Relaxed surfaces of Se31Mo24 (P-1)

Miller indices refer to the conventional cell with roughly a = 6.8 Å, b = 6.8 Å, c = 26.6 Å, alpha = 88.3°, beta = 98.6°, gamma = 91.8°. A slab's termination, or an adsorbate's site, needn't be the most stable one. Unless it was free, the lattice is the bulk crystal's, which may come from another functional.

A (001) slab (24 Mo and 31 Se atoms), relaxed in RPBE with the first 45 atoms held:
55
Lattice="6.9262 0 0 -0.3594 6.935 0 0 0 39.479" pbc="T T F"
Se 0.297 3.372 6.028
Se 1.281 6.826 6.7
Mo 6.085 5.468 6.898
Se 3.899 4.115 7.049
Se 5.159 0.58 7.81
Mo 1.397 4.632 8.052
Mo 6.037 3.143 8.305
Mo 0.125 6.787 8.996
Mo 4.733 5.333 9.237
Se 1.34 2.438 9.4
Se 2.216 5.824 10.246
Mo 0.033 4.451 10.444
Se 4.768 3.129 10.531
Se 5.791 6.648 11.245
Se 0.594 3.509 12.956
Se 1.977 0.094 13.669
Mo 6.352 5.707 13.756
Se 4.169 4.334 13.955
Se 5.404 0.784 14.801
Mo 1.652 4.825 14.963
Mo 6.253 3.359 15.2
Mo 0.74 0.051 15.908
Mo 4.986 5.522 16.143
Se 1.593 2.625 16.3
Se 2.468 6.013 17.152
Mo 0.287 4.638 17.349
Se 5.017 3.321 17.441
Se 6.045 6.83 18.161
Se 0.886 3.679 19.831
Se 2.254 0.282 20.594
Mo -0.282 5.882 20.681
Se 4.473 4.518 20.911
Se 5.744 0.952 21.726
Mo 1.949 4.975 21.819
Mo 6.576 3.524 22.076
Mo 1.084 0.193 22.854
Se 1.942 2.755 23.118
Mo 5.345 5.716 23.076
Se 2.812 6.153 24.018
Mo 0.679 4.712 24.206
Se 5.271 3.471 24.274
Se 0 0 25.385
Se 1.296 3.464 26.496
Mo 5.888 2.223 26.564
Se 3.755 0.782 26.751
Mo 1.231 1.218 27.693
Se 4.631 4.179 27.661
Mo 5.483 6.74 27.923
Mo -0.023 3.413 28.704
Mo 4.64 1.968 28.965
Se 0.828 5.983 29.087
Se 2.114 2.42 29.871
Mo 6.864 1.079 30.04
Se 4.381 6.66 30.232
Se 5.743 3.158 30.993

A (001) slab with N added as an adsorbate (24 Mo, 1 N and 31 Se atoms), relaxed in RPBE with the first 45 atoms held:
56
Lattice="6.9262 0 0 -0.3594 6.935 0 0 0 39.479" pbc="T T F"
Se 5.735 3.161 5.991
Se 4.375 6.66 6.755
Mo 6.858 1.082 6.94
Se 2.108 2.423 7.11
Se 0.824 5.985 7.889
Mo 4.635 1.97 8.019
Mo -0.028 3.416 8.278
Mo 5.483 6.742 9.063
Mo 1.222 1.219 9.286
Se 4.625 4.18 9.327
Se 3.755 0.782 10.228
Mo 5.888 2.223 10.415
Se 1.296 3.464 10.483
Se 0 0 11.594
Se 5.271 3.471 12.705
Mo 0.679 4.712 12.773
Se 2.812 6.153 12.961
Se 1.942 2.755 13.861
Mo 5.345 5.716 13.903
Mo 1.084 0.193 14.125
Mo 6.576 3.524 14.903
Mo 1.949 4.975 15.16
Se 5.744 0.952 15.253
Se 4.473 4.518 16.068
Mo -0.282 5.882 16.298
Se 2.254 0.282 16.385
Se 0.886 3.679 17.148
Se 6.045 6.83 18.818
Se 5.017 3.321 19.538
Mo 0.287 4.638 19.63
Se 2.468 6.013 19.828
Se 1.593 2.625 20.679
Mo 4.986 5.522 20.836
Mo 0.74 0.051 21.071
Mo 6.253 3.359 21.779
Mo 1.652 4.825 22.016
Se 5.404 0.784 22.178
Se 4.169 4.334 23.024
Mo 6.352 5.707 23.223
Se 1.977 0.094 23.31
Se 0.594 3.509 24.023
Se 5.791 6.648 25.734
Se 4.768 3.129 26.448
Mo 0.033 4.451 26.535
Se 2.216 5.824 26.733
Se 1.417 2.473 27.502
Mo 4.785 5.347 27.756
Mo 0.163 6.863 27.939
Mo 6.042 3.154 28.587
Mo 1.515 4.727 29.064
Se 5.173 0.614 29.168
Se 3.993 4.145 29.976
Se 1.73 0.14 30.141
Mo 6.181 5.627 30.099
N 0.127 3.558 30.159
Se 0.779 4.2 31.727

A (001) slab with N added as an adsorbate (24 Mo, 1 N and 31 Se atoms), relaxed in RPBE with the first 45 atoms held:
56
Lattice="6.9262 0 0 -0.3594 6.935 0 0 0 39.479" pbc="T T F"
Se 0.297 3.372 6.028
Se 1.281 6.826 6.7
Mo 6.085 5.468 6.898
Se 3.899 4.115 7.049
Se 5.159 0.58 7.81
Mo 1.397 4.632 8.052
Mo 6.037 3.143 8.305
Mo 0.125 6.787 8.996
Mo 4.733 5.333 9.237
Se 1.34 2.438 9.4
Se 2.216 5.824 10.246
Mo 0.033 4.451 10.444
Se 4.768 3.129 10.531
Se 5.791 6.648 11.245
Se 0.594 3.509 12.956
Se 1.977 0.094 13.669
Mo 6.352 5.707 13.756
Se 4.169 4.334 13.955
Se 5.404 0.784 14.801
Mo 1.652 4.825 14.963
Mo 6.253 3.359 15.2
Mo 0.74 0.051 15.908
Mo 4.986 5.522 16.143
Se 1.593 2.625 16.3
Se 2.468 6.013 17.152
Mo 0.287 4.638 17.349
Se 5.017 3.321 17.441
Se 6.045 6.83 18.161
Se 0.886 3.679 19.831
Se 2.254 0.282 20.594
Mo -0.282 5.882 20.681
Se 4.473 4.518 20.911
Se 5.744 0.952 21.726
Mo 1.949 4.975 21.819
Mo 6.576 3.524 22.076
Mo 1.084 0.193 22.854
Se 1.942 2.755 23.118
Mo 5.345 5.716 23.076
Se 2.812 6.153 24.018
Mo 0.679 4.712 24.206
Se 5.271 3.471 24.274
Se 0 0 25.385
Se 1.296 3.464 26.496
Mo 5.888 2.223 26.564
Se 3.755 0.782 26.751
Mo 1.198 1.215 27.701
Se 4.668 4.176 27.656
Mo 5.52 6.771 27.916
Mo -0.002 3.329 28.728
Mo 4.718 1.933 28.965
Se 0.832 5.969 29.108
Se 2.11 2.322 29.894
Se 4.453 6.637 30.24
Mo 0.131 0.784 30.762
Se 5.825 3.043 31.033
N 0.486 0.265 32.308

A (001) slab (24 Mo and 31 Se atoms), relaxed in RPBE with the first 45 atoms held:
55
Lattice="6.9262 0 0 -0.3594 6.935 0 0 0 39.479" pbc="T T F"
Se 5.735 3.161 5.991
Se 4.375 6.66 6.755
Mo 6.858 1.082 6.94
Se 2.108 2.423 7.11
Se 0.824 5.985 7.889
Mo 4.635 1.97 8.019
Mo -0.028 3.416 8.278
Mo 5.483 6.742 9.063
Mo 1.222 1.219 9.286
Se 4.625 4.18 9.327
Se 3.755 0.782 10.228
Mo 5.888 2.223 10.415
Se 1.296 3.464 10.483
Se 0 0 11.594
Se 5.271 3.471 12.705
Mo 0.679 4.712 12.773
Se 2.812 6.153 12.961
Se 1.942 2.755 13.861
Mo 5.345 5.716 13.903
Mo 1.084 0.193 14.125
Mo 6.576 3.524 14.903
Mo 1.949 4.975 15.16
Se 5.744 0.952 15.253
Se 4.473 4.518 16.068
Mo -0.282 5.882 16.298
Se 2.254 0.282 16.385
Se 0.886 3.679 17.148
Se 6.045 6.83 18.818
Se 5.017 3.321 19.538
Mo 0.287 4.638 19.63
Se 2.468 6.013 19.828
Se 1.593 2.625 20.679
Mo 4.986 5.522 20.836
Mo 0.74 0.051 21.071
Mo 6.253 3.359 21.779
Mo 1.652 4.825 22.016
Se 5.404 0.784 22.178
Se 4.169 4.334 23.024
Mo 6.352 5.707 23.223
Se 1.977 0.094 23.31
Se 0.594 3.509 24.023
Se 5.791 6.648 25.734
Se 4.768 3.129 26.448
Mo 0.033 4.451 26.535
Se 2.216 5.824 26.733
Se 1.342 2.423 27.568
Mo 4.735 5.333 27.745
Mo 0.126 6.783 27.987
Mo 6.042 3.136 28.67
Mo 1.4 4.623 28.922
Se 5.164 0.575 29.177
Se 3.903 4.111 29.927
Mo 6.092 5.458 30.084
Se 1.287 6.814 30.281
Se 0.305 3.361 30.946

A (010) slab with N added as an adsorbate (48 Mo, 1 N and 62 Se atoms), relaxed in RPBE with the first 79 atoms held:
111
Lattice="6.9443 0 0 3.2276 26.5689 0 0 0 27.7518" pbc="T T F"
Se 4.237 25.23 5.964
Se 4.254 18.302 6.368
Se 4.47 11.387 6.651
Se 3.101 21.844 6.777
Se 4.713 4.326 6.91
Mo 5.272 23.108 6.928
Se 7.515 24.341 6.998
Se 3.238 14.89 7.142
Mo 5.381 16.218 7.311
Se 3.453 7.963 7.407
Se 7.585 17.536 7.411
Se 3.626 1.13 7.639
Mo 5.594 9.292 7.583
Se 7.789 10.63 7.689
Se 6.481 21.054 7.934
Mo 5.845 2.309 7.969
Se 1.045 3.647 8.037
Mo 3.113 24.109 8.017
Mo 5.498 25.436 8.212
Se 6.633 14.175 8.293
Mo 3.16 17.13 8.426
Se 6.833 7.234 8.563
Mo 5.467 18.586 8.627
Mo 3.366 10.196 8.694
Mo 5.667 11.66 8.914
Mo 3.578 3.329 9
Mo 4.258 21.905 9.072
Se 0.014 0.03 9.187
Mo 5.879 4.68 9.202
Mo 6.628 23.285 9.261
Mo 4.397 14.974 9.435
Mo 6.732 16.415 9.64
Mo 4.606 8.05 9.703
Se 3.268 19.389 9.71
Mo 6.94 9.479 9.907
Se 3.456 12.44 9.998
Mo 4.666 1.194 10.101
Se 9.144 22.966 10.228
Mo 7.103 2.574 10.311
Se 3.645 5.555 10.281
Mo 4.377 24.285 10.431
Se 2.308 16.018 10.634
Se 6.621 25.468 10.609
Mo 4.516 17.347 10.837
Se 2.515 9.088 10.905
Se 6.711 18.671 10.86
Mo 4.726 10.411 11.114
Se 6.925 11.728 11.138
Se 2.658 2.297 11.269
Se 5.52 22.106 11.306
Mo 4.867 3.587 11.431
Se 7.086 4.828 11.48
Se 5.679 15.152 11.66
Se 5.889 8.218 11.93
Se 5.997 1.376 12.31
Se 3.816 25.189 12.942
Se 3.924 18.347 13.322
Se 4.134 11.413 13.592
Se 2.727 21.737 13.772
Mo 4.947 22.978 13.82
Se 4.293 4.459 13.946
Se 7.156 24.268 13.983
Se 2.888 14.837 14.114
Mo 5.087 16.154 14.138
Se 7.299 17.477 14.347
Se 3.103 7.894 14.392
Mo 5.297 9.218 14.414
Se 3.193 1.097 14.642
Se 7.506 10.548 14.618
Mo 5.436 2.28 14.821
Mo 9.655 23.991 14.941
Se 0.669 3.599 15.024
Se 6.168 21.01 14.971
Mo 5.148 25.371 15.151
Se 6.358 14.125 15.253
Mo 2.873 17.086 15.345
Se 6.545 7.176 15.542
Mo 5.208 18.515 15.549
Mo 3.081 10.15 15.612
Mo 5.426 11.593 15.812
Mo 3.186 3.281 15.989
Mo 3.937 21.886 16.055
Se 9.799 26.537 16.063
Mo 5.556 4.662 16.179
Mo 4.122 14.977 16.346
Mo 6.24 23.244 16.255
Mo 4.345 7.986 16.63
Mo 6.36 16.387 16.56
Se 2.98 19.324 16.693
Mo 6.648 9.434 16.833
Se 3.194 12.416 16.936
Mo 4.315 1.131 17.04
Mo 6.7 2.458 17.236
Se 8.771 22.922 17.22
Se 3.334 5.515 17.316
Mo 3.97 24.259 17.283
Se 2.023 15.98 17.57
Se 6.187 25.438 17.616
Se 2.228 9.042 17.842
Mo 4.432 10.363 17.938
Se 6.286 18.627 17.861
Se 6.585 11.678 18.104
Se 2.298 2.226 18.253
Mo 4.541 3.459 18.324
Mo 4.023 17.52 18.336
Se 5.102 22.248 18.343
Se 6.712 4.723 18.474
Se 5.272 15.274 18.638
Se 5.552 8.278 18.892
Se 5.577 1.337 19.287
N 3.653 18.041 19.88

A (010) slab with N added as an adsorbate (48 Mo, 1 N and 62 Se atoms), relaxed in RPBE with the first 79 atoms held:
111
Lattice="6.9443 0 0 3.2276 26.5689 0 0 0 27.7518" pbc="T T F"
Se 4.237 25.23 5.964
Se 4.254 18.302 6.368
Se 4.47 11.387 6.651
Se 3.101 21.844 6.777
Se 4.713 4.326 6.91
Mo 5.272 23.108 6.928
Se 7.515 24.341 6.998
Se 3.238 14.89 7.142
Mo 5.381 16.218 7.311
Se 3.453 7.963 7.407
Se 7.585 17.536 7.411
Se 3.626 1.13 7.639
Mo 5.594 9.292 7.583
Se 7.789 10.63 7.689
Se 6.481 21.054 7.934
Mo 5.845 2.309 7.969
Se 1.045 3.647 8.037
Mo 3.113 24.109 8.017
Mo 5.498 25.436 8.212
Se 6.633 14.175 8.293
Mo 3.16 17.13 8.426
Se 6.833 7.234 8.563
Mo 5.467 18.586 8.627
Mo 3.366 10.196 8.694
Mo 5.667 11.66 8.914
Mo 3.578 3.329 9
Mo 4.258 21.905 9.072
Se 0.014 0.03 9.187
Mo 5.879 4.68 9.202
Mo 6.628 23.285 9.261
Mo 4.397 14.974 9.435
Mo 6.732 16.415 9.64
Mo 4.606 8.05 9.703
Se 3.268 19.389 9.71
Mo 6.94 9.479 9.907
Se 3.456 12.44 9.998
Mo 4.666 1.194 10.101
Se 9.144 22.966 10.228
Mo 7.103 2.574 10.311
Se 3.645 5.555 10.281
Mo 4.377 24.285 10.431
Se 2.308 16.018 10.634
Se 6.621 25.468 10.609
Mo 4.516 17.347 10.837
Se 2.515 9.088 10.905
Se 6.711 18.671 10.86
Mo 4.726 10.411 11.114
Se 6.925 11.728 11.138
Se 2.658 2.297 11.269
Se 5.52 22.106 11.306
Mo 4.867 3.587 11.431
Se 7.086 4.828 11.48
Se 5.679 15.152 11.66
Se 5.889 8.218 11.93
Se 5.997 1.376 12.31
Se 3.816 25.189 12.942
Se 3.924 18.347 13.322
Se 4.134 11.413 13.592
Se 2.727 21.737 13.772
Mo 4.947 22.978 13.82
Se 4.293 4.459 13.946
Se 7.156 24.268 13.983
Se 2.888 14.837 14.114
Mo 5.087 16.154 14.138
Se 7.299 17.477 14.347
Se 3.103 7.894 14.392
Mo 5.297 9.218 14.414
Se 3.193 1.097 14.642
Se 7.506 10.548 14.618
Mo 5.436 2.28 14.821
Mo 9.655 23.991 14.941
Se 0.669 3.599 15.024
Se 6.168 21.01 14.971
Mo 5.148 25.371 15.151
Se 6.358 14.125 15.253
Mo 2.873 17.086 15.345
Se 6.545 7.176 15.542
Mo 5.208 18.515 15.549
Mo 3.081 10.15 15.612
Se 6.637 0.272 15.831
Mo 5.418 11.592 15.816
Mo 3.187 3.29 15.994
Mo 3.997 21.801 16.018
Mo 5.55 4.682 16.182
Mo 6.249 23.207 16.206
Mo 4.145 14.902 16.335
Mo 4.345 7.98 16.625
Mo 6.447 16.365 16.556
Se 2.979 19.323 16.703
Mo 6.652 9.435 16.827
N 9.188 24.458 16.922
Mo 4.36 1.148 17.023
Se 3.18 12.39 16.958
Mo 6.723 2.504 17.245
Se 8.72 22.587 17.199
Se 3.32 5.516 17.324
Mo 4.08 24.12 17.437
Se 2.024 15.925 17.562
Se 6.187 25.425 17.614
Mo 4.215 17.259 17.666
Se 2.228 9.032 17.841
Mo 4.432 10.348 17.94
Se 6.363 18.584 17.852
Se 6.574 11.675 18.112
Se 2.31 2.205 18.246
Mo 4.532 3.465 18.324
Se 5.19 22.08 18.327
Se 6.694 4.761 18.489
Se 5.348 15.175 18.602
Se 5.559 8.267 18.887
Se 5.614 1.351 19.277

A (010) slab (48 Mo and 62 Se atoms), relaxed in RPBE with the first 79 atoms held:
110
Lattice="6.9443 0 0 3.2276 26.5689 0 0 0 27.7518" pbc="T T F"
Se 4.237 25.23 5.964
Se 4.254 18.302 6.368
Se 4.47 11.387 6.651
Se 3.101 21.844 6.777
Se 4.713 4.326 6.91
Mo 5.272 23.108 6.928
Se 7.515 24.341 6.998
Se 3.238 14.89 7.142
Mo 5.381 16.218 7.311
Se 3.453 7.963 7.407
Se 7.585 17.536 7.411
Se 3.626 1.13 7.639
Mo 5.594 9.292 7.583
Se 7.789 10.63 7.689
Se 6.481 21.054 7.934
Mo 5.845 2.309 7.969
Se 1.045 3.647 8.037
Mo 3.113 24.109 8.017
Mo 5.498 25.436 8.212
Se 6.633 14.175 8.293
Mo 3.16 17.13 8.426
Se 6.833 7.234 8.563
Mo 5.467 18.586 8.627
Mo 3.366 10.196 8.694
Mo 5.667 11.66 8.914
Mo 3.578 3.329 9
Mo 4.258 21.905 9.072
Se 0.014 0.03 9.187
Mo 5.879 4.68 9.202
Mo 6.628 23.285 9.261
Mo 4.397 14.974 9.435
Mo 6.732 16.415 9.64
Mo 4.606 8.05 9.703
Se 3.268 19.389 9.71
Mo 6.94 9.479 9.907
Se 3.456 12.44 9.998
Mo 4.666 1.194 10.101
Se 9.144 22.966 10.228
Mo 7.103 2.574 10.311
Se 3.645 5.555 10.281
Mo 4.377 24.285 10.431
Se 2.308 16.018 10.634
Se 6.621 25.468 10.609
Mo 4.516 17.347 10.837
Se 2.515 9.088 10.905
Se 6.711 18.671 10.86
Mo 4.726 10.411 11.114
Se 6.925 11.728 11.138
Se 2.658 2.297 11.269
Se 5.52 22.106 11.306
Mo 4.867 3.587 11.431
Se 7.086 4.828 11.48
Se 5.679 15.152 11.66
Se 5.889 8.218 11.93
Se 5.997 1.376 12.31
Se 3.816 25.189 12.942
Se 3.924 18.347 13.322
Se 4.134 11.413 13.592
Se 2.727 21.737 13.772
Mo 4.947 22.978 13.82
Se 4.293 4.459 13.946
Se 7.156 24.268 13.983
Se 2.888 14.837 14.114
Mo 5.087 16.154 14.138
Se 7.299 17.477 14.347
Se 3.103 7.894 14.392
Mo 5.297 9.218 14.414
Se 3.193 1.097 14.642
Se 7.506 10.548 14.618
Mo 5.436 2.28 14.821
Mo 9.655 23.991 14.941
Se 0.669 3.599 15.024
Se 6.168 21.01 14.971
Mo 5.148 25.371 15.151
Se 6.358 14.125 15.253
Mo 2.873 17.086 15.345
Se 6.545 7.176 15.542
Mo 5.208 18.515 15.549
Mo 3.081 10.15 15.612
Mo 5.418 11.591 15.817
Mo 3.186 3.28 15.99
Mo 3.935 21.885 16.05
Se 9.798 26.534 16.064
Mo 5.555 4.66 16.18
Mo 4.15 14.902 16.335
Mo 6.236 23.236 16.252
Mo 4.347 7.978 16.624
Mo 6.447 16.37 16.558
Se 2.98 19.331 16.689
Mo 6.652 9.435 16.827
Mo 4.314 1.129 17.04
Se 3.181 12.39 16.958
Mo 6.7 2.456 17.235
Se 8.769 22.918 17.214
Se 3.333 5.512 17.318
Mo 3.968 24.256 17.282
Se 2.023 15.934 17.562
Se 6.187 25.435 17.612
Mo 4.218 17.272 17.67
Se 2.227 9.031 17.84
Mo 4.432 10.347 17.942
Se 6.354 18.602 17.851
Se 6.572 11.674 18.114
Se 2.298 2.225 18.254
Mo 4.541 3.458 18.324
Se 5.1 22.237 18.341
Se 6.712 4.721 18.477
Se 5.338 15.178 18.603
Se 5.556 8.262 18.885
Se 5.577 1.335 19.288
